Relaxed surfaces of ScZr4Te8 (R-3m)

Miller indices refer to the conventional cell with roughly a = 8.0 Å, c = 21.0 Å. A slab's termination, or an adsorbate's site, needn't be the most stable one. Unless it was free, the lattice is the bulk crystal's, which may come from another functional.

A (10-12) slab (6 Sc, 48 Te and 24 Zr atoms), relaxed in r2SCAN+rVV10 with the first 39 atoms held:
78
Lattice="7.9813 0 0 0 24.8655 0 0 0 29.4681" pbc="T T F"
Te 2.038 2.45 12.349
Te 5.943 2.45 12.349
Zr 0 8.59 12.371
Zr 3.991 8.59 12.371
Te 2.038 14.73 12.393
Te 5.943 14.73 12.393
Sc 3.991 21.023 12.371
Te 0 11.338 13.245
Te 3.991 11.334 13.308
Zr 1.995 17.519 13.329
Zr 5.986 17.519 13.329
Te 0 23.704 13.349
Te 3.991 23.7 13.412
Zr 0 1.582 14.286
Zr 3.991 1.582 14.286
Te 1.952 7.722 14.308
Te 6.029 7.722 14.308
Sc 0 14.015 14.286
Te 1.952 20.308 14.265
Te 6.029 20.308 14.265
Te 0 4.326 15.223
Te 3.991 4.33 15.16
Zr 1.995 10.511 15.244
Zr 5.986 10.511 15.244
Te 0 16.692 15.327
Te 3.991 16.697 15.265
Te 2.038 0.715 16.223
Te 5.943 0.715 16.223
Sc 3.991 7.008 16.201
Te 2.038 13.301 16.18
Te 5.943 13.301 16.18
Zr 0 19.44 16.201
Zr 3.991 19.44 16.201
Te 0 22.188 17.076
Te 3.991 22.184 17.138
Zr 1.995 3.504 17.159
Zr 5.986 3.504 17.159
Te 0 9.689 17.18
Te 3.991 9.685 17.242
Te 3.991 7.012 7.709
Te 0 5.096 8.21
Te 1.948 15.946 8.516
Te 6.033 15.946 8.516
Sc 3.991 9.675 8.735
Te 3.991 12.414 8.902
Te 0 0.427 9.48
Zr 1.939 6.669 9.805
Zr 6.042 6.669 9.805
Te 3.991 23.015 9.986
Zr 3.991 14.888 10.059
Te 1.884 9.457 10.436
Te 6.097 9.457 10.436
Sc 0 3.214 10.498
Zr 0 15.784 10.495
Te 3.991 18.296 11.311
Te 0 18.416 11.364
Te 3.991 5.758 11.527
Zr 1.969 24.601 11.507
Zr 6.012 24.601 11.507
Te 0 5.749 11.821
Sc 0 0.137 17.857
Te 1.977 6.315 18.148
Te 6.004 6.315 18.148
Zr 0 12.31 18.069
Zr 3.991 12.309 18.105
Te 2.001 18.37 18.118
Te 5.98 18.37 18.118
Zr 1.829 21.015 18.759
Zr 6.152 21.015 18.759
Te 3.991 2.591 19.142
Te 0 2.554 19.254
Zr 0 5.214 19.994
Zr 3.991 5.225 20.018
Te 1.994 12.42 20.031
Te 5.987 12.42 20.031
Te 0 21.432 20.869
Te 1.983 5.32 21.951
Te 5.999 5.32 21.951
